Relaxed surfaces of BaAl4 (I4/mmm)

Miller indices refer to the conventional cell with roughly a = 4.6 Å, c = 11.2 Å. A slab's termination, or an adsorbate's site, needn't be the most stable one. Unless it was free, the lattice is the bulk crystal's, which may come from another functional.

A (001) slab with Ba beyond the crystal's formula (Al8Ba3), relaxed in r2SCAN:
11
Lattice="4.5707 0 0 0 4.5707 0 0 0 27.1161" pbc="T T F"
Ba 0 0 8.037
Al 2.285 2.285 9.184
Al 2.285 0 10.734
Al 0 2.285 10.734
Al 0 0 12.197
Ba 2.285 2.285 13.558
Al 0 0 14.919
Al 2.285 0 16.382
Al 0 2.285 16.382
Al 2.285 2.285 17.932
Ba 0 0 19.079
